Relaxed surfaces of Ag2HgSnSe4 (Pmn21)

Miller indices refer to the conventional cell with roughly a = 8.5 Å, b = 7.3 Å, c = 7.0 Å. A slab's termination, or an adsorbate's site, needn't be the most stable one. Unless it was free, the lattice is the bulk crystal's, which may come from another functional.

A (110) slab (8 Ag, 4 Hg, 16 Se and 4 Sn atoms), relaxed in r2SCAN+rVV10 with the first 12 atoms held:
32
Lattice="7.073 0 0 0 11.2172 0 0 0 24.438" pbc="T T F"
Se 0.939 5.509 10.274
Ag 3.531 5.55 10.468
Ag 7.068 0.641 11.254
Se 4.475 0.828 11.319
Se 1.036 9.491 11.668
Hg 3.747 9.476 11.652
Hg 0.21 4.875 12.786
Se 4.572 4.861 12.77
Se 0.939 2.306 13.119
Ag 3.531 2.494 13.184
Ag 7.068 8.801 13.97
Se 4.475 8.843 14.164
Se 4.446 0.179 7.096
Se 0.888 8.521 7.589
Hg 6.839 10.839 7.921
Ag 3.256 9.359 8.092
Se 4.156 4.005 8.404
Sn 3.61 1.648 9.024
Se 1.02 1.658 8.979
Ag 6.527 3.72 9.146
Se 4.613 7.856 9.767
Sn 0.099 7.887 9.936
Sn 3.635 6.465 14.502
Se 1.076 6.495 14.671
Ag 2.991 10.632 15.292
Sn 0.074 1.487 15.414
Se 4.556 1.476 15.459
Se 0.62 10.347 16.034
Ag 6.792 4.993 16.346
Hg 3.302 3.513 16.517
Se 4.424 5.83 16.849
Se 0.909 2.956 17.342

A (101) slab (8 Ag, 4 Hg, 16 Se and 4 Sn atoms), relaxed in r2SCAN+rVV10 with the first 12 atoms held:
32
Lattice="7.4504 0 0 0 10.9702 0 0 0 25.2131" pbc="T T F"
Ag 1.337 0.641 11.057
Ag 6.114 6.126 11.057
Se 6.286 0.037 11.783
Se 1.164 5.523 11.783
Hg 4.829 2.145 12.607
Hg 2.621 7.63 12.607
Se 2.363 1.557 13.303
Se 5.087 7.042 13.303
Ag 1.337 3.926 13.827
Ag 6.114 9.411 13.827
Se 6.286 3.312 14.544
Se 1.164 8.797 14.544
Se 4.994 0.128 7.663
Se 2.702 6.027 7.728
Hg 2.92 1.275 8.366
Ag 5.767 2.211 8.947
Se 6.164 7.645 8.953
Ag 1.25 7.767 8.963
Se 0.988 2.548 9.226
Sn 2.471 4.699 9.748
Sn 5.095 9.681 9.897
Se 2.624 9.383 10.514
Se 4.797 3.891 10.577
Sn 4.846 5.323 15.242
Sn 2.393 10.923 15.361
Ag 1.122 6.556 15.869
Se 4.97 10.865 15.856
Se 2.637 4.551 16.101
Ag 7.121 1.755 16.295
Hg 5.536 8.592 16.643
Se 6.252 6.297 17.207
Se 1.316 0.431 17.544

A (010) slab (8 Ag, 4 Hg, 16 Se and 4 Sn atoms), relaxed in r2SCAN+rVV10:
32
Lattice="7.073 0 0 0 8.3856 0 0 0 26.9729" pbc="T T F"
Se 0.905 2.013 7.066
Se 0.905 6.373 7.066
Ag 3.257 2.21 8.009
Ag 3.257 6.175 8.009
Se 4.673 0 8.312
Sn 0.174 0 8.47
Hg 0.536 4.193 8.538
Se 4.721 4.193 8.764
Hg 3.778 0 10.793
Se 1.053 0 10.855
Se 1.149 4.193 11.098
Sn 3.717 4.193 11.093
Ag 7.063 2.047 12.103
Ag 7.063 6.338 12.103
Se 4.475 2.1 12.356
Se 4.475 6.286 12.356
Se 0.938 2.093 14.617
Se 0.938 6.292 14.617
Ag 3.527 2.145 14.87
Ag 3.527 6.24 14.87
Sn 0.181 0 15.88
Se 4.685 0 15.875
Se 4.589 4.193 16.118
Hg 0.242 4.193 16.18
Se 1.184 0 18.209
Hg 4.073 0 18.435
Sn 3.71 4.193 18.503
Se 1.137 4.193 18.661
Ag 6.794 1.983 18.964
Ag 6.794 6.403 18.964
Se 4.441 2.18 19.906
Se 4.441 6.206 19.906

A (112) slab (16 Ag, 8 Hg, 32 Se and 8 Sn atoms), relaxed in r2SCAN+rVV10 with the first 24 atoms held:
64
Lattice="11.2172 0 0 -1.3202 13.1951 0 0 0 26.1585" pbc="T T F"
Se -0.56 8.023 10.879
Hg 0.421 13.066 11.002
Se 10.389 0.543 11.438
Hg 0.073 5.511 11.61
Ag 7.403 11.658 11.641
Se 6.675 6.897 11.707
Ag 7.365 4.396 12.063
Se 5.036 12.565 12.298
Se 2.642 5.621 12.404
Sn 3.458 10.587 12.497
Sn 3.305 3.217 12.987
Se 1.054 11.336 12.964
Ag -0.602 9.249 13.171
Se 9.653 4.444 13.367
Ag 10.577 1.987 13.593
Se 8.327 10.409 13.768
Se 5.709 3.321 13.864
Hg 6.69 8.365 13.988
Se 4.12 9.036 14.424
Hg 6.342 0.81 14.596
Ag 2.455 6.956 14.627
Se 1.726 2.195 14.693
Ag 1.096 12.89 15.048
Se 0.088 7.863 15.283
Se 8.955 0.308 7.623
Se 6.605 0.19 7.68
Se 8.14 6.996 7.658
Hg 5.752 6.339 7.926
Se 3.334 6.101 8.076
Ag 9.406 5.101 8.633
Se 0.872 12.149 8.562
Ag 9.781 11.293 8.916
Hg 4.562 11.385 9.061
Se 0.185 3.776 9.338
Ag 3.201 3.991 9.381
Se 7.499 10.371 9.395
Sn 9.531 2.015 9.554
Ag 0.888 9.843 9.715
Se 7.331 3.234 9.79
Sn 8.221 8.064 10.04
Se 3.537 9.361 10.237
Ag 5.954 1.024 10.256
Ag 4.33 6.566 10.527
Se 3.481 1.936 10.805
Se 8.91 0.895 15.328
Sn 9.718 5.88 15.499
Se 7.186 6.363 15.805
Sn 8.264 11.695 15.998
Ag 5.629 4.129 16.383
Se 3.445 12.885 16.379
Se 3.402 5.592 16.652
Ag 4.455 10.318 16.808
Hg 1.452 3.704 17.02
Se -0.628 12.099 16.977
Ag 8.472 2.662 17.148
Hg 0.558 9.842 17.087
Ag 6.829 8.439 17.152
Se 10.266 4.544 17.579
Sn 4.531 1.77 17.811
Se 6.816 10.819 17.879
Sn 4.306 7.388 18.286
Se 2.638 9.371 18.508
Se 6.452 3.084 18.663
Se 2.332 2.008 18.858

A (120) slab (16 Ag, 8 Hg, 32 Se and 8 Sn atoms), relaxed in r2SCAN+rVV10 with the first 28 atoms held:
64
Lattice="7.073 0 0 0 18.3515 0 0 0 29.2575" pbc="T T F"
Ag 7.068 1.326 11.726
Se 4.475 1.485 11.844
Se 0.939 6.262 12.27
Ag 3.531 6.243 12.467
Se 4.658 8.623 12.533
Sn 0.143 8.668 12.635
Sn 3.68 13.515 13.218
Se 1.121 13.56 13.32
Ag 7.068 15.941 13.386
Se 4.475 15.922 13.583
Se 0.939 2.347 14.009
Ag 3.531 2.506 14.127
Hg 0.21 4.896 14.471
Se 4.572 4.887 14.451
Se 1.036 9.633 14.807
Hg 3.747 9.624 14.787
Ag 7.068 12.014 15.131
Se 4.475 12.173 15.249
Se 0.939 16.95 15.674
Se 4.658 0.96 15.938
Ag 3.531 16.931 15.871
Sn 0.143 1.005 16.04
Sn 3.68 5.852 16.622
Se 1.121 5.897 16.724
Ag 7.068 8.277 16.791
Se 4.475 8.258 16.988
Se 0.939 13.035 17.413
Ag 3.531 13.194 17.531
Se 0.908 17.511 7.269
Se 4.477 2.112 7.642
Ag 3.246 18.254 7.971
Hg 6.855 1.27 8.271
Se 0.865 13.762 8.811
Se 4.649 16.284 9.068
Sn 0.144 16.141 9.297
Ag 3.248 14.162 9.607
Se 1.023 2.963 9.846
Sn 3.613 2.958 9.905
Se 4.174 5.386 10.037
Se 0.878 9.856 10.494
Ag 6.554 4.89 10.643
Hg 0.455 12.389 11.075
Se 4.665 12.567 11.088
Ag 3.242 10.421 11.242
Se 1.025 17.279 11.399
Hg 3.755 17.284 11.364
Hg 0.219 15.588 17.894
Se 4.562 15.593 17.858
Ag 6.779 4.099 18.016
Se 1.128 1.953 18.17
Hg 3.991 2.131 18.183
Ag 3.017 9.63 18.614
Se 4.414 4.664 18.763
Se 0.638 9.134 19.22
Sn 0.077 11.562 19.353
Se 4.56 11.557 19.411
Ag 6.784 0.358 19.65
Sn 3.681 16.73 19.96
Se 1.112 16.587 20.19
Se 4.401 0.758 20.446
Hg 3.319 13.25 20.987
Ag 6.783 14.618 21.286
Se 0.94 12.408 21.615
Se 4.444 15.361 21.989

A (120) slab (24 Ag, 12 Hg, 48 Se and 12 Sn atoms), relaxed in r2SCAN+rVV10 with the first 28 atoms held:
96
Lattice="7.073 0 0 0 18.3515 0 0 0 36.0663" pbc="T T F"
Ag 7.068 12.014 15.131
Se 4.475 12.173 15.249
Se 0.939 16.95 15.674
Se 4.658 0.96 15.938
Ag 3.531 16.931 15.871
Sn 0.143 1.005 16.04
Sn 3.68 5.852 16.622
Se 1.121 5.897 16.724
Ag 7.068 8.277 16.791
Se 4.475 8.258 16.988
Se 0.939 13.035 17.413
Ag 3.531 13.194 17.531
Hg 0.21 15.584 17.875
Se 4.572 15.575 17.855
Se 1.036 1.97 18.211
Hg 3.747 1.961 18.191
Ag 7.068 4.351 18.535
Se 4.475 4.51 18.653
Se 0.939 9.286 19.078
Ag 3.531 9.267 19.276
Se 4.658 11.648 19.342
Sn 0.143 11.693 19.444
Sn 3.68 16.54 20.027
Se 1.121 16.585 20.129
Ag 7.068 0.614 20.195
Se 4.475 0.595 20.392
Se 0.939 5.372 20.818
Ag 3.531 5.531 20.936
Se 0.818 17.563 7.285
Se 4.44 1.984 7.521
Ag 3.216 18.135 7.957
Hg 6.875 1.389 8.297
Se 0.813 13.823 8.869
Se 4.58 16.197 9.084
Sn 0.076 16.207 9.322
Se 1.036 3.254 9.646
Sn 3.599 2.903 9.749
Ag 3.202 14.061 9.688
Se 4.346 5.302 9.804
Se 0.939 9.897 10.569
Ag 6.568 5.086 10.977
Hg 0.395 12.417 11.121
Se 4.626 12.484 11.149
Hg 3.589 17.258 11.308
Ag 7.039 1.658 11.444
Ag 3.335 10.242 11.408
Se 0.898 17.456 11.396
Se 4.426 1.468 11.72
Ag 3.949 5.807 12.286
Se 1.219 6.298 12.411
Se 4.717 8.406 12.614
Sn 0.195 8.651 12.667
Sn 3.673 13.543 13.251
Se 1.107 13.621 13.342
Ag 7.047 16.004 13.366
Se 4.442 15.966 13.539
Se 0.913 2.283 13.937
Ag 3.515 2.424 14.032
Hg 0.299 4.836 14.466
Se 4.64 4.757 14.538
Hg 3.768 9.615 14.757
Se 1.059 9.659 14.831
Se 4.595 7.886 21.236
Hg 0.232 7.93 21.309
Se 1.103 12.787 21.528
Hg 3.836 12.708 21.6
Ag 7.051 15.12 22.035
Se 4.449 15.262 22.13
Se 0.905 1.578 22.527
Ag 3.51 1.541 22.7
Se 4.643 3.924 22.725
Sn 0.136 4.002 22.815
Sn 3.731 8.894 23.4
Se 1.181 9.139 23.452
Se 4.756 11.246 23.655
Ag 0.413 11.737 23.78
Se 0.889 16.076 24.346
Ag 3.503 15.887 24.623
Se 4.435 0.088 24.67
Ag 6.871 7.303 24.658
Hg 0.053 0.287 24.758
Se 1.09 5.06 24.917
Hg 3.931 5.128 24.946
Ag 3.032 12.459 25.09
Se 4.476 7.648 25.498
Se 0.809 12.243 26.263
Sn 0.063 14.642 26.317
Ag 6.738 3.483 26.378
Se 4.572 14.29 26.42
Sn 3.613 1.337 26.745
Se 1.044 1.348 26.983
Se 4.35 3.721 27.197
Hg 3.339 16.156 27.769
Ag 6.753 17.761 28.109
Se 0.903 15.56 28.545
Se 4.354 18.333 28.782

A (112) slab (16 Ag, 8 Hg, 32 Se and 8 Sn atoms), relaxed in r2SCAN+rVV10 with the first 24 atoms held:
64
Lattice="11.2172 0 0 -1.3202 13.1951 0 0 0 26.1071" pbc="T T F"
Sn 3.305 3.217 10.875
Se 1.054 11.336 10.851
Ag -0.602 9.249 11.059
Se 9.653 4.444 11.255
Ag 10.577 1.987 11.48
Se 8.327 10.409 11.656
Se 5.709 3.321 11.752
Hg 6.69 8.365 11.875
Se 4.12 9.036 12.312
Hg 6.342 0.81 12.483
Ag 2.455 6.956 12.514
Se 1.726 2.195 12.581
Ag 1.096 12.89 12.936
Se 0.088 7.863 13.171
Se 8.911 0.919 13.277
Sn 9.727 5.885 13.37
Se 7.323 6.634 13.837
Sn 8.253 11.71 13.861
Ag 5.667 4.547 14.044
Se 3.384 12.937 14.24
Ag 4.308 10.48 14.466
Se 3.379 5.707 14.642
Se -0.56 11.814 14.737
Hg 1.741 3.663 14.861
Se 7.406 10.014 7.059
Se 0.041 4.014 7.345
Se 7.168 2.807 7.523
Sn 9.548 2.491 8.153
Se 3.088 9.213 8.177
Sn 8.428 8.31 8.448
Se 3.205 2.029 8.611
Se -0.304 8.106 8.701
Ag 5.652 1.174 8.831
Ag 4.621 7.464 9.091
Ag 7.273 11.114 9.333
Se 10.169 0.354 9.378
Hg 1.6 0.216 9.465
Hg 0.199 5.598 9.523
Se 6.937 6.676 9.709
Ag 7.509 3.902 9.844
Se 2.782 5.655 10.276
Sn 3.429 10.483 10.26
Se 5.13 12.416 10.259
Se 10.412 4.433 15.376
Hg -0.581 9.049 15.513
Se 6.7 10.646 15.585
Ag 9.305 1.962 15.656
Se 6.676 2.948 15.942
Se 2.31 9.319 15.884
Ag 7.641 7.931 16.067
Sn 4.825 1.165 16.382
Ag 0.101 0.101 16.642
Se 2.359 1.747 16.762
Sn 3.13 7.123 16.82
Hg 6.055 5.109 17.004
Ag -0.498 6.336 17.136
Hg 6.94 12.674 17.219
Ag 3.373 11.046 17.28
Se 9.514 8.533 17.696
Se 5.515 7.381 17.797
Ag 2.177 3.925 17.9
Se 9.741 1.293 18.153
Se 4.374 13.035 18.355
Se 1.701 6.203 18.674

A (111) slab (12 Ag, 6 Hg, 24 Se and 6 Sn atoms), relaxed in r2SCAN+rVV10 with the first 21 atoms held:
48
Lattice="10.2731 0 0 4.8698 9.8301 0 0 0 28.3245" pbc="T T F"
Hg 11.496 7.909 11.576
Ag 8.277 5.369 11.809
Se 8.247 2.742 11.988
Se 5.067 0.154 12.288
Ag 3.904 4.903 12.373
Hg 10.662 2.201 12.873
Se 5.814 9.404 13.062
Sn 6.566 1.733 13.636
Se 12.657 6.678 13.588
Ag 8.277 8.858 13.943
Se 8.477 6.266 14.261
Se 5.067 3.653 14.429
Ag 14.177 8.568 14.615
Sn 10.814 5.75 15.105
Se 11.217 3.228 15.297
Se 7.675 0.542 15.584
Hg 6.626 5.232 15.952
Ag 3.408 2.693 16.185
Se 3.377 0.065 16.364
Ag 9.307 2.226 16.749
Se 5.067 7.307 16.664
Se 2.819 5.119 7.548
Se 9.73 3.05 7.999
Se 5.542 1.943 8.137
Hg 0.968 1.167 8.482
Ag 13.2 7.323 8.602
Hg 5.041 4.252 8.967
Se 7.238 9.065 9.095
Sn 11.35 4.561 9.327
Ag 7.663 2.114 9.514
Se 9.868 6.493 10.034
Ag 3.964 1.371 10.114
Se 13.395 9.282 10.059
Sn 5.41 8.369 10.767
Se 5.813 5.838 10.926
Se 2.244 3.182 11.157
Hg 10.652 9.164 17.072
Se 11.29 6.585 17.484
Ag 3.64 5.538 17.796
Se 7.809 4.085 18.023
Sn 6.391 9.076 18.069
Ag 8.997 6.544 18.602
Se 10.425 1.113 18.838
Sn 5.837 2.717 18.76
Se 3.438 3.264 18.864
Se 6.668 0.515 19.56
Ag 9.354 9.215 19.899
Se 7.332 7.782 20.064

A (011) slab (12 Ag, 6 Hg, 24 Se and 6 Sn atoms), relaxed in r2SCAN+rVV10 with the first 22 atoms held:
48
Lattice="8.3856 0 0 0 10.2731 0 0 0 29.7888" pbc="T T F"
Ag 2.148 6.865 12.33
Ag 6.237 6.865 12.33
Se 0 2.598 12.939
Ag 2.044 0.966 13.054
Ag 6.341 0.966 13.054
Se 4.193 2.486 13.164
Se 0 6.896 13.853
Se 4.193 6.666 13.954
Sn 4.193 4.328 14.942
Hg 0 4.481 14.891
Se 2.051 10.075 15.46
Se 6.335 10.075 15.46
Sn 0 8.577 15.786
Hg 4.193 8.517 15.935
Se 2.142 3.926 16.422
Se 6.244 3.926 16.422
Ag 2.148 1.462 17.459
Ag 6.237 1.462 17.459
Se 0 7.468 18.069
Ag 2.044 5.836 18.184
Ag 6.341 5.836 18.184
Se 4.193 7.356 18.293
Se 0.074 8.329 7.394
Se 4.231 7.545 8.233
Se 4.5 1.486 8.643
Ag 2.055 1.716 8.585
Ag 6.883 6.863 8.641
Se 8.017 2.075 8.709
Ag 1.584 6.836 8.688
Hg 0.025 9.757 9.579
Sn 4.271 9.472 9.836
Se 2.123 5.05 10.426
Se 6.246 5.132 10.41
Hg 4.254 3.21 10.612
Sn 8.344 3.679 10.644
Se 2.152 9.342 11.29
Se 6.348 9.319 11.329
Se 0.013 1.459 18.872
Se 4.179 1.344 19.054
Sn 4.178 9.277 20.082
Hg 0.224 9.398 20.078
Se 6.437 4.3 20.423
Hg 3.945 3.999 20.544
Se 1.606 4.795 20.666
Ag 6.492 6.695 21.054
Sn 0.099 2.659 21.268
Se 6.286 9.112 21.541
Se 2.234 8.837 21.6

A (011) slab (16 Ag, 8 Hg, 32 Se and 8 Sn atoms), relaxed in r2SCAN+rVV10 with the first 20 atoms held:
64
Lattice="8.3856 0 0 0 10.2731 0 0 0 34.9185" pbc="T T F"
Sn 4.193 4.328 14.942
Hg 0 4.481 14.891
Se 2.051 10.075 15.46
Se 6.335 10.075 15.46
Sn 0 8.577 15.786
Hg 4.193 8.517 15.935
Se 2.142 3.926 16.422
Se 6.244 3.926 16.422
Ag 2.148 1.462 17.459
Ag 6.237 1.462 17.459
Se 0 7.468 18.069
Ag 2.044 5.836 18.184
Ag 6.341 5.836 18.184
Se 4.193 7.356 18.293
Se 0 1.493 18.983
Se 4.193 1.263 19.083
Hg 0 9.35 20.02
Sn 4.193 9.198 20.072
Se 2.051 4.672 20.59
Se 6.335 4.672 20.59
Se 0.044 8.323 7.417
Se 4.207 7.53 8.269
Se 4.47 1.481 8.607
Ag 2.023 1.744 8.604
Se 7.983 2.112 8.75
Ag 1.545 6.831 8.723
Ag 6.862 6.863 8.688
Hg 8.357 9.783 9.57
Sn 4.256 9.482 9.839
Se 2.133 5.016 10.409
Hg 4.37 3.251 10.537
Se 6.282 5.194 10.534
Sn 8.349 3.677 10.71
Se 6.32 9.341 11.349
Se 2.126 9.406 11.278
Ag 2.113 6.928 12.182
Ag 6.192 6.948 12.497
Se 8.35 2.563 12.994
Ag 2.043 0.991 13.081
Ag 6.254 0.996 13.077
Se 4.153 2.533 13.102
Se 0.041 6.888 13.861
Se 4.076 6.673 13.969
Sn 0.006 3.169 20.929
Hg 4.204 3.108 21.098
Se 6.24 8.767 21.536
Se 2.148 8.785 21.561
Ag 2.301 6.296 22.623
Ag 6.124 6.269 22.69
Ag 6.294 0.544 23.183
Se 0.05 2.023 23.172
Se 4.093 1.947 23.434
Ag 2.009 0.24 23.547
Se 0.042 6.311 23.928
Se 4.171 6.2 24.353
Hg 0.239 3.983 25.156
Sn 4.169 3.813 25.268
Se 6.393 9.141 25.401
Hg 3.915 8.943 25.751
Se 1.544 9.625 25.991
Ag 6.525 1.237 26.107
Sn 8.355 7.455 26.363
Se 2.193 3.364 26.742
Se 6.314 3.64 26.665

A (113) slab (20 Ag, 10 Hg, 40 Se and 10 Sn atoms), relaxed in r2SCAN+rVV10 with the first 29 atoms held:
80
Lattice="11.2172 0 0 3.6284 18.1443 0 0 0 25.0646" pbc="T T F"
Hg 1.741 3.265 10.81
Se 3.379 5.318 10.93
Se 7.591 13.834 10.968
Sn 8.253 11.367 11.148
Ag 8.724 1.771 11.209
Se 10.389 3.856 11.351
Ag 4.308 10.055 11.542
Se 3.384 12.515 11.724
Sn 4.778 0.574 11.876
Se 6.357 2.557 12.006
Se 10.657 11.326 12.03
Hg 11.29 8.728 12.338
Ag 4.347 17.287 12.321
Se 2.374 1.236 12.46
Ag 7.365 7.554 12.601
Se 6.675 10.079 12.662
Hg 11.638 16.28 12.981
Se 9.647 0.189 13.102
Se 2.642 8.705 13.139
Sn 3.305 6.238 13.319
Ag 7.403 14.786 13.38
Se 9.069 16.871 13.522
Ag 10.577 4.926 13.713
Se 9.653 7.386 13.895
Sn 3.458 13.589 14.048
Se 5.709 6.197 14.201
Se 5.036 15.573 14.177
Hg 6.342 3.599 14.509
Ag 10.615 12.158 14.492
Se 10.08 4.784 7.214
Se 4.655 13.097 7.636
Se 4.536 3.194 7.681
Se 12.001 11.759 7.73
Ag 9.466 2.556 8.05
Se 2.25 2.639 8.176
Sn 3.152 11.289 8.317
Hg 6.183 1.386 8.427
Sn 13.14 16.039 8.456
Ag 10.425 10.014 8.665
Se 7.863 10.615 8.702
Se 8.518 0.465 8.944
Se 4.146 9.116 9.043
Ag 2.105 0.284 9.062
Hg 7.28 8.321 9.447
Sn 9.812 5.556 9.533
Se 8.202 17.591 9.598
Ag 2.388 7.452 9.825
Se 11.067 7.783 9.812
Se 4.185 16.565 9.825
Ag 5.504 3.971 9.976
Hg 5.043 14.054 10.105
Ag 12.406 12.413 10.247
Ag 9.483 15.443 10.201
Se 7.326 6.011 10.343
Se 11.918 15.041 10.584
Se 12.244 14.203 14.596
Ag 2.784 2.235 14.853
Se 1.792 4.871 14.85
Se 8.921 3.447 15.076
Se 8.323 13.18 15.192
Hg 6.529 11.093 15.337
Sn 9.656 1.035 15.52
Ag 2.674 9.556 15.671
Se 4.08 11.881 15.808
Ag 9.354 17.97 15.986
Ag 5.507 7.878 16.141
Se 4.918 2.296 16.212
Sn 9.835 8.631 16.173
Se 11.492 10.521 16.266
Ag 11.728 15.997 16.26
Hg 5.606 17.216 16.276
Se 0.779 1.323 16.49
Ag 9.769 5.073 16.702
Hg 1.91 6.718 16.756
Se 7.509 9.322 16.999
Sn 9.288 14.703 17.07
Se 8.081 0.116 17.262
Se 7.666 16.616 17.641
Se 3.586 8.304 17.742
Se 10.676 6.981 17.948

A (012) slab (16 Ag, 8 Hg, 32 Se and 8 Sn atoms), relaxed in r2SCAN+rVV10 with the first 24 atoms held:
64
Lattice="8.3856 0 0 0 16.4943 0 0 0 26.5574" pbc="T T F"
Se 0 3.56 11.231
Se 4.193 3.31 11.254
Sn 4.193 0.781 11.467
Hg 0 0.942 11.465
Ag 2.044 7.936 11.821
Ag 6.341 7.936 11.821
Se 0 9.523 12.22
Se 4.193 9.347 12.399
Se 2.142 16.432 12.748
Se 6.244 16.432 12.748
Ag 2.148 13.768 12.968
Ag 6.237 13.768 12.968
Sn 0 4.556 13.59
Hg 4.193 4.453 13.713
Se 2.051 6.082 13.746
Se 6.335 6.082 13.746
Se 4.193 13.074 14.449
Se 0 13.324 14.426
Sn 4.193 10.544 14.662
Hg 0 10.705 14.66
Ag 2.044 1.205 15.016
Ag 6.341 1.205 15.016
Se 0 2.792 15.415
Se 4.193 2.616 15.593
Sn 0 1.141 6.686
Se 1.767 3.147 7.17
Se 6.618 3.147 7.17
Hg 4.193 2.546 7.292
Se 4.193 9.874 8.004
Se 0 10.196 8.061
Hg 0 7.87 9.035
Se 0 16.355 9.019
Se 4.193 16.453 9.049
Sn 4.193 7.736 9.15
Ag 2.119 14.986 9.402
Ag 6.266 14.986 9.402
Se 2.133 6.368 9.642
Se 6.252 6.368 9.642
Ag 2.133 3.51 9.672
Ag 6.253 3.51 9.672
Sn 0 11.252 10.332
Hg 4.193 11.091 10.363
Se 2.085 12.734 10.589
Se 6.3 12.734 10.589
Se 2.136 9.646 15.903
Se 6.25 9.646 15.903
Ag 1.685 6.779 16.216
Ag 6.701 6.779 16.216
Se 2.106 15.577 16.745
Se 6.279 15.577 16.745
Sn 0 14.133 16.859
Hg 4.193 13.807 17.107
Se 4.193 6.519 17.209
Sn 4.193 4.074 17.764
Ag 2.434 11.314 17.844
Ag 5.952 11.314 17.844
Hg 0 4.387 17.854
Ag 1.958 1.185 18.032
Ag 6.428 1.185 18.032
Se 0 6.974 18.055
Se 0 12.253 18.51
Se 2.162 3.368 19.167
Se 6.224 3.368 19.167
Se 4.193 12.444 19.254

A (212) slab (20 Ag, 10 Hg, 40 Se and 10 Sn atoms), relaxed in r2SCAN+rVV10 with the first 40 atoms held:
80
Lattice="10.9702 0 0 -4.5603 15.8514 0 0 0 29.3815" pbc="T T F"
Ag 1.566 15.712 12.017
Ag -1.56 7.809 12.08
Sn -0.092 11.718 12.184
Hg 7.63 3.672 12.282
Se 1.557 4.152 12.849
Se 3.312 7.892 12.813
Se -4.523 15.797 12.758
Se 4.817 11.834 12.868
Ag 7.051 13.199 12.929
Hg 2.145 1.597 13.035
Ag 3.926 5.296 12.991
Sn 5.393 9.368 13.037
Se 8.797 5.703 13.607
Se -0.668 9.717 13.636
Se 0.962 13.609 13.552
Se 7.042 1.592 13.778
Ag 9.411 0.805 14.621
Ag 1.566 8.708 14.558
Sn -0.092 4.714 14.725
Hg 3.069 12.52 14.824
Se 6.447 8.794 15.299
Se 3.312 0.888 15.354
Se 4.817 4.83 15.409
Se -3.003 13 15.39
Ag 7.051 6.196 15.47
Ag -0.635 14.144 15.533
Sn 5.393 2.364 15.578
Hg -2.416 10.445 15.577
Se 0.962 6.605 16.093
Se 4.237 14.551 16.148
Se -0.668 2.713 16.177
Se 2.482 10.44 16.319
Ag 1.566 1.705 17.099
Ag 4.85 9.653 17.162
Sn 6.318 13.562 17.267
Hg 3.069 5.517 17.365
Se 6.447 1.79 17.84
Se 7.967 5.996 17.931
Se -1.248 9.736 17.895
Se 0.257 13.678 17.95
Se 0.262 0.014 8.537
Hg 1.24 2.303 8.742
Se 2.379 4.469 8.989
Sn 4.647 3.295 9.657
Se -0.346 7.113 9.845
Se 3.119 14.999 10.049
Ag -2.254 15.617 10.054
Se 9.192 2.988 10.222
Se 1.345 10.995 10.247
Sn 9.687 0.53 10.61
Ag 0.183 4.753 10.673
Hg 7.807 10.77 10.872
Hg 1.51 8.371 10.957
Se 6.816 8.536 11.048
Ag 3.212 12.647 11.001
Se -2.065 12.988 11.021
Se 5.705 5.11 11.142
Se 4.044 1.193 11.172
Hg 8.477 3.465 17.958
Sn 0.788 11.263 18.068
Ag 2.634 14.924 18.226
Ag -0.519 7.096 18.254
Se 4.306 7.525 18.583
Se -3.477 15.371 18.574
Se 5.508 11.693 18.751
Se 2.507 3.459 18.914
Ag 7.431 10.122 19.246
Ag 5.23 3.291 19.485
Ag 5.237 15.673 19.602
Sn 0.453 4.571 19.884
Sn 6.381 6.699 19.918
Ag 2.188 8.037 19.907
Se 9.866 2.626 20.317
Se 1.704 10.65 20.382
Hg 2.913 12.865 20.45
Se 0.133 6.835 20.819
Se 3.107 15.305 20.818
Ag 7.758 3.73 21.026
Se 7.498 8.481 21.182
Se 5.58 4.838 21.473

A (001) slab (8 Ag, 4 Hg, 16 Se and 4 Sn atoms), relaxed in r2SCAN+rVV10 with the first 12 atoms held:
32
Lattice="7.4504 0 0 0 8.3856 0 0 0 28.4603" pbc="T T F"
Ag 1.337 2.148 13.147
Ag 1.337 6.237 13.147
Sn 4.975 4.193 13.295
Hg 4.829 0 13.362
Se 6.286 2.142 14.091
Se 6.286 6.244 14.091
Se 2.599 4.193 14.187
Se 2.363 0 14.273
Ag 6.114 2.044 16.683
Ag 6.114 6.341 16.683
Sn 2.475 0 16.831
Hg 2.621 4.193 16.899
Se 2.855 0 6.906
Sn 2.668 0 9.246
Ag 6.263 2.022 10.272
Hg 2.319 4.193 10.297
Ag 6.263 6.364 10.272
Se 1.309 1.874 10.534
Se 1.309 6.512 10.534
Se 4.796 0 10.689
Se 4.971 4.193 10.721
Se 1.156 2.046 17.633
Se 1.156 6.34 17.633
Se 4.859 0 17.707
Se 5.085 4.193 17.801
Ag 1.183 2.711 20.145
Ag 1.183 5.674 20.145
Hg 5.626 0 20.29
Sn 4.956 4.193 20.362
Se 6.325 2.237 21.339
Se 6.325 6.149 21.339
Se 2.738 4.193 21.534
